Relaxed surfaces of In7Te10 (R32)

Miller indices refer to the conventional cell with roughly a = 14.9 Å, c = 18.9 Å. A slab's termination, or an adsorbate's site, needn't be the most stable one. Unless it was free, the lattice is the bulk crystal's, which may come from another functional.

A (11-20) slab (28 In and 40 Te atoms), relaxed in r2SCAN+rVV10 with the first 30 atoms held:
68
Lattice="10.7314 0 0 0.5013 15.3445 0 0 0 29.0252" pbc="T T F"
Te 3.654 1.253 11.661
In 2.812 3.863 11.695
In 8.421 11.482 11.695
Te 7.579 14.091 11.661
Te 4.782 5.88 12.146
Te 6.451 9.464 12.146
In 9.993 2.035 12.673
In 1.24 13.31 12.673
Te 7.206 2.514 12.886
In 10.162 6.552 12.886
In 1.071 8.793 12.886
Te 4.027 12.831 12.886
Te 0.818 4.196 13.67
Te 10.415 11.148 13.67
Te 0 0 14.356
Te 7.963 6.821 14.669
Te 3.27 8.523 14.669
In 7.077 4.169 15.185
In 4.155 11.175 15.185
Te 5.366 0 15.336
Te 4.464 4.588 15.901
Te 6.769 10.756 15.901
Te 9.039 2.764 16.672
Te 2.194 12.581 16.672
In 7.235 0.624 17.242
In 9.15 7.078 17.22
In 2.082 8.266 17.22
In 3.997 14.72 17.242
Te 0.909 5.666 17.339
Te 10.324 9.679 17.339
Te 2.918 0.698 7.196
Te 8.314 14.646 7.196
Te 5.616 7.672 7.801
Te 6.753 3.231 8.447
Te 4.479 12.113 8.447
In 4.19 2.507 8.777
In 7.043 12.837 8.777
Te 2.191 4.674 9.05
Te 9.042 10.671 9.05
In 1.799 0.386 9.668
In 3.795 6.911 9.679
In 7.438 8.433 9.679
In 9.434 14.958 9.668
Te 10.225 2.096 9.891
Te 1.008 13.249 9.891
Te 9.101 6.177 10.291
Te 2.131 9.167 10.291
In 6.904 4.488 10.858
In 4.329 10.856 10.858
Te 2.091 1.803 17.563
Te 9.142 13.542 17.563
In 4.279 3.53 18.448
In 6.954 11.814 18.448
Te 7.268 6.449 19.122
Te 3.965 8.895 19.122
In 8.138 3.86 19.172
In 3.095 11.484 19.172
Te 6.24 1.783 19.641
Te 4.993 13.561 19.641
In 0.429 1.332 19.712
In 10.803 14.013 19.712
In 1.221 5.732 20.161
In 10.012 9.612 20.161
Te 3.769 4.911 20.752
Te 7.464 10.434 20.752
Te 10.221 3.519 21.091
Te 1.011 11.826 21.091
Te 0.251 7.672 21.82

A (10-10) slab (42 In and 60 Te atoms), relaxed in r2SCAN+rVV10 with the first 58 atoms held:
102
Lattice="14.9981 0 0 0 19.0165 0 0 0 30.5044" pbc="T T F"
Te 10.065 15.148 11.5
Te 11.984 0 11.814
In 3.165 14.239 12.05
In 5.2 17.811 12.004
In 3.143 4.778 12.062
Te 3.713 7.569 12.254
In 9.585 17.811 12.373
Te 3.046 11.447 12.639
Te 14.215 8.809 12.741
In 0.213 11.472 12.72
Te 5.716 15.148 12.856
Te 8.724 3.169 13.044
Te 1.225 15.847 13.13
Te 13.215 3.869 13.318
Te 6.716 10.208 13.433
In 7.712 7.544 13.454
Te 10.545 7.569 13.536
In 2.086 1.206 13.802
Te 11.212 11.447 13.921
In 10.664 4.778 14.125
In 10.642 14.239 14.112
In 12.699 1.206 14.171
Te 4.484 0 14.36
Te 2.566 3.869 14.675
Te 8.239 17.786 14.867
In 8.69 11.116 15.239
In 8.69 1.561 15.265
In 0 4.95 15.252
Te 6.029 6.339 15.252
In 0 7.728 15.252
Te 0 12.732 15.252
Te 12.548 15.847 15.252
Te 0 18.962 15.252
Te 8.239 13.908 15.637
Te 2.566 8.809 15.829
Te 4.484 12.678 16.144
In 12.699 11.472 16.334
In 10.664 7.9 16.379
In 10.642 17.455 16.392
Te 11.212 1.23 16.584
In 2.086 11.472 16.702
Te 10.545 5.109 16.969
Te 6.716 2.47 17.071
In 7.712 5.133 17.05
Te 13.215 8.809 17.186
Te 1.225 15.847 17.374
Te 8.724 9.508 17.46
Te 5.716 16.546 17.648
In 0.213 1.206 17.784
Te 14.215 3.869 17.763
Te 3.046 1.23 17.865
In 9.585 13.883 18.132
Te 3.713 5.109 18.25
In 3.143 7.9 18.442
In 5.2 13.883 18.5
In 3.165 17.455 18.455
Te 11.984 12.678 18.69
Te 10.065 16.546 19.005
Te 2.342 2.318 7.159
Te 4.34 6.745 7.438
In 3.129 4.578 8.485
Te 1.023 9.535 8.758
Te 5.467 10.267 8.874
Te 14.25 16.799 9.057
Te 2.715 13.963 9.261
In 3.084 1.417 9.626
Te 3.661 17.675 9.664
In 2.895 11.195 9.789
In 5.327 7.497 9.877
Te 0.879 5.101 10.347
In 0.075 14.596 10.399
Te 4.965 3.329 10.562
Te 7.784 6.748 10.775
Te 7.515 18.711 10.759
In 1.218 7.843 10.907
In 6.919 11.309 10.914
In 1.085 17.667 10.904
Te 13.431 12.548 10.959
In 7.632 13.949 11.305
Te 0.761 1.399 11.351
Te 0.761 11.279 19.153
In 7.632 17.745 19.199
Te 13.431 0.129 19.545
In 6.919 1.369 19.59
In 1.218 4.835 19.598
In 1.085 14.027 19.6
Te 7.784 5.93 19.729
Te 7.515 12.983 19.745
Te 4.965 9.348 19.942
In 0.075 17.098 20.106
Te 0.879 7.577 20.158
In 5.327 5.18 20.627
In 2.895 1.483 20.715
Te 3.661 14.019 20.84
In 3.084 11.26 20.879
Te 2.715 17.731 21.243
Te 14.25 14.895 21.447
Te 5.467 2.411 21.63
Te 1.023 3.143 21.746
In 3.129 8.1 22.02
Te 4.34 5.933 23.066
Te 2.342 10.36 23.346

A (02-21) slab (28 In and 40 Te atoms), relaxed in r2SCAN+rVV10 with the first 25 atoms held:
68
Lattice="14.9981 0 0 -7.4991 13.3966 0 0 0 27.0893" pbc="T T F"
Te 6.274 5.084 11.206
Te 3.015 1.688 11.346
In 6.308 13.314 11.698
Te 7.499 1.45 12.208
Te -0.74 2.688 12.223
Te 4.453 9.407 12.164
In 7.286 9.357 12.233
In -3.143 6.289 12.655
Te 8.282 11.871 13.113
Te 3.786 13.201 13.052
Te 9.949 4.399 13.214
Te 0.783 10.323 13.316
Te -3.713 8.992 13.376
In 11.855 2.508 13.773
Te -0.74 6.109 14.206
Te 7.499 7.347 14.221
In -0.213 12.837 14.196
Te -3.046 12.787 14.265
In -1.191 8.88 14.731
Te 3.015 7.11 15.083
Te 6.274 3.713 15.222
Te 1.783 2.962 15.256
In 4.334 1.842 15.725
In 9.798 8.189 15.652
In 7.499 12.082 15.839
Te 4.044 4.447 7.32
Te 8.593 5.284 7.506
Te 0.1 3.069 7.743
Te 4.628 7.898 8.138
Te 7.054 1.14 8.278
In 6.458 3.812 8.498
Te 11.346 1.462 8.778
Te 5.841 12.846 8.953
Te 1.72 11.458 9.09
In 7.335 7.001 9.192
In 2.399 3.423 9.268
In 4.318 10.359 9.482
In -1.725 3.47 9.699
Te -2.661 6.134 9.847
Te 8.633 9.322 9.878
Te -2.729 11.19 10.291
In 5.357 0.503 10.386
In -0.129 7.362 10.363
In 9.574 0.331 10.742
In -0.256 10.147 10.674
In 4.172 6.884 10.763
Te 1.776 5.548 11.258
In 5.392 8.282 15.869
Te 4.934 11.001 16.057
In -0.203 1.38 16.317
Te 1.523 13.225 16.311
Te 12.337 2.617 16.566
In -2.106 5.494 16.665
In 2.005 5.307 16.937
In -3.017 11.629 16.867
Te -5.639 10.535 17.276
In 7.379 1.703 17.373
Te 10.32 6.149 17.369
Te -1.275 9.574 17.376
In 6.295 4.829 17.911
Te 4.757 0.694 18.283
Te 6.664 7.609 18.332
Te -0.153 5.8 18.548
In 3.6 12.015 18.721
Te 3.723 4.684 19.14
In 3.963 7.493 19.131
Te 8.11 3.381 19.379
Te 2.304 9.45 19.623

A (13-41) slab (42 In and 60 Te atoms), relaxed in r2SCAN+rVV10 with the first 53 atoms held:
102
Lattice="15.3527 0 0 6.9755 22.7243 0 0 0 27.358" pbc="T T F"
In 8.473 11.86 11.321
In 11.05 15.526 11.341
In 4.048 5.292 11.46
In 15.305 22.059 11.533
In 17.012 13.429 11.644
Te 13.63 16.412 11.615
In 6.179 13.339 11.838
In 10.396 19.549 11.799
Te 5.692 0.322 12.005
Te 15.177 6.729 12.122
Te 3.87 11.699 12.094
Te 8.69 21.806 12.08
Te 2.707 2.907 12.202
Te 10.621 5.55 12.309
Te 8.275 9.189 12.276
Te 8.969 17.174 12.395
Te 9.66 1.688 12.482
In 10.955 8.265 12.499
Te 10.782 12.983 12.543
In 7.023 2.754 12.729
Te 17.4 16.003 12.769
Te 16.024 19.72 12.771
Te 20.685 18.638 12.907
Te 4.381 7.535 13.002
Te 15.002 12.114 12.967
In 18.604 20.584 13.109
Te 13.638 2.612 13.313
In 15.862 4.355 13.312
Te 12.254 19.321 13.929
Te 6.377 14.834 14.249
In 11.932 4.552 14.5
In 14.492 7.844 14.532
Te 12.295 9.668 14.565
In 12.642 22.035 14.652
In 3.724 2.927 14.88
In 8.122 21.985 14.86
In 19.05 15.417 15
In 7.979 9.459 15.073
In 9.686 0.83 15.183
Te 6.304 3.813 15.154
In 3.07 6.95 15.339
In 14.206 0.739 15.377
Te 5.342 10.447 15.544
Te 16.716 9.207 15.619
Te 18.872 21.824 15.634
Te 17.709 13.032 15.741
Te 14.827 16.853 15.662
Te 10.271 15.675 15.848
Te 7.924 19.313 15.815
Te 1.643 4.574 15.934
Te 9.31 11.813 16.022
In 10.604 18.39 16.039
Te 3.456 0.384 16.083
Te 14.512 17.325 7.39
Te 13.123 12.92 8.525
Te 10.345 15.759 8.61
Te 6.941 19.272 8.564
Te 18.255 17.749 8.702
Te 15.445 21.678 8.812
Te 17.238 14.331 9.015
In 14.597 15.145 9.116
In 12.489 17.784 9.149
Te 11.367 20.244 9.372
Te 5.86 15.17 9.721
In 8.067 17.029 9.691
In 17.309 20.032 9.887
Te 12.248 9.228 10.262
Te 6.45 4.386 10.456
Te 19.373 21.999 10.778
In 13.026 11.759 11.033
In 19.444 16.905 11.049
In 6.394 20.442 10.988
Te 8.653 7.044 16.204
In 6.665 12.862 16.26
Te 14.794 21.876 16.316
Te 13.394 6.05 16.445
Te 10.516 3.153 16.482
In 11.229 7.909 16.548
Te 13.105 12.845 16.646
Te 19.549 17.625 16.567
In 15.449 14.368 16.842
Te 4.57 6.669 17.656
In 17.104 17.359 17.711
In 5.35 9.243 18.106
In 13.926 18.11 18.131
In 16.293 9.981 18.241
In 11.283 14.519 18.157
Te 11.708 19.886 18.156
In 13.585 10.66 18.298
In 18.763 13.262 18.391
In 6.347 19.451 18.48
Te 6.039 13.95 18.698
In 9.173 11.068 18.765
Te 11.424 9.185 19.11
Te 16.661 14.932 19.349
Te 16.089 19.329 19.287
Te 18.552 10.653 19.62
In 10.465 17.785 19.58
Te 12.772 16.209 19.925
Te 7.301 9.52 20
Te 7.928 17.427 20.085
Te 9.911 13.301 20.168

A (13-41) slab (42 In and 60 Te atoms), relaxed in r2SCAN+rVV10 with the first 53 atoms held:
102
Lattice="15.3527 0 0 6.9755 22.7243 0 0 0 27.358" pbc="T T F"
In 8.473 11.86 11.321
In 11.05 15.526 11.341
In 4.048 5.292 11.46
In 15.305 22.059 11.533
In 17.012 13.429 11.644
Te 13.63 16.412 11.615
In 6.179 13.339 11.838
In 10.396 19.549 11.799
Te 5.692 0.322 12.005
Te 15.177 6.729 12.122
Te 3.87 11.699 12.094
Te 8.69 21.806 12.08
Te 2.707 2.907 12.202
Te 10.621 5.55 12.309
Te 8.275 9.189 12.276
Te 8.969 17.174 12.395
Te 9.66 1.688 12.482
In 10.955 8.265 12.499
Te 10.782 12.983 12.543
In 7.023 2.754 12.729
Te 17.4 16.003 12.769
Te 16.024 19.72 12.771
Te 20.685 18.638 12.907
Te 4.381 7.535 13.002
Te 15.002 12.114 12.967
In 18.604 20.584 13.109
Te 13.638 2.612 13.313
In 15.862 4.355 13.312
Te 12.254 19.321 13.929
Te 6.377 14.834 14.249
In 11.932 4.552 14.5
In 14.492 7.844 14.532
Te 12.295 9.668 14.565
In 12.642 22.035 14.652
In 3.724 2.927 14.88
In 8.122 21.985 14.86
In 19.05 15.417 15
In 7.979 9.459 15.073
In 9.686 0.83 15.183
Te 6.304 3.813 15.154
In 3.07 6.95 15.339
In 14.206 0.739 15.377
Te 5.342 10.447 15.544
Te 16.716 9.207 15.619
Te 18.872 21.824 15.634
Te 17.709 13.032 15.741
Te 14.827 16.853 15.662
Te 10.271 15.675 15.848
Te 7.924 19.313 15.815
Te 1.643 4.574 15.934
Te 9.31 11.813 16.022
In 10.604 18.39 16.039
Te 3.456 0.384 16.083
Te 14.511 17.289 7.376
Te 13.012 12.984 8.547
Te 10.334 15.765 8.616
Te 7.031 19.327 8.566
Te 18.26 17.855 8.677
Te 15.47 21.767 8.804
Te 17.229 14.173 9.002
In 14.644 15.12 9.114
In 12.508 17.761 9.151
Te 11.444 20.246 9.403
Te 5.841 15.19 9.731
In 8.051 17.036 9.692
In 17.393 20.155 9.821
Te 12.275 9.222 10.274
Te 6.456 4.396 10.461
Te 19.417 22.062 10.827
In 13.025 11.771 11.031
In 19.4 16.944 11.011
In 6.396 20.437 10.987
Te 8.653 7.046 16.207
In 6.665 12.866 16.256
Te 14.772 21.922 16.347
Te 13.394 6.051 16.445
Te 10.506 3.162 16.479
In 11.23 7.91 16.547
Te 13.104 12.843 16.643
Te 19.548 17.627 16.57
In 15.447 14.367 16.84
Te 4.576 6.665 17.653
In 17.102 17.357 17.711
In 5.351 9.241 18.104
In 13.924 18.109 18.131
In 16.289 9.976 18.242
In 11.283 14.515 18.154
Te 11.702 19.883 18.165
In 13.581 10.658 18.297
In 18.76 13.254 18.392
In 6.362 19.396 18.471
Te 6.038 13.933 18.706
In 9.173 11.066 18.763
Te 11.421 9.184 19.113
Te 16.661 14.928 19.349
Te 16.087 19.323 19.293
Te 18.551 10.644 19.619
In 10.469 17.773 19.575
Te 12.775 16.202 19.925
Te 7.301 9.518 20
Te 7.93 17.356 20.051
Te 9.911 13.299 20.168
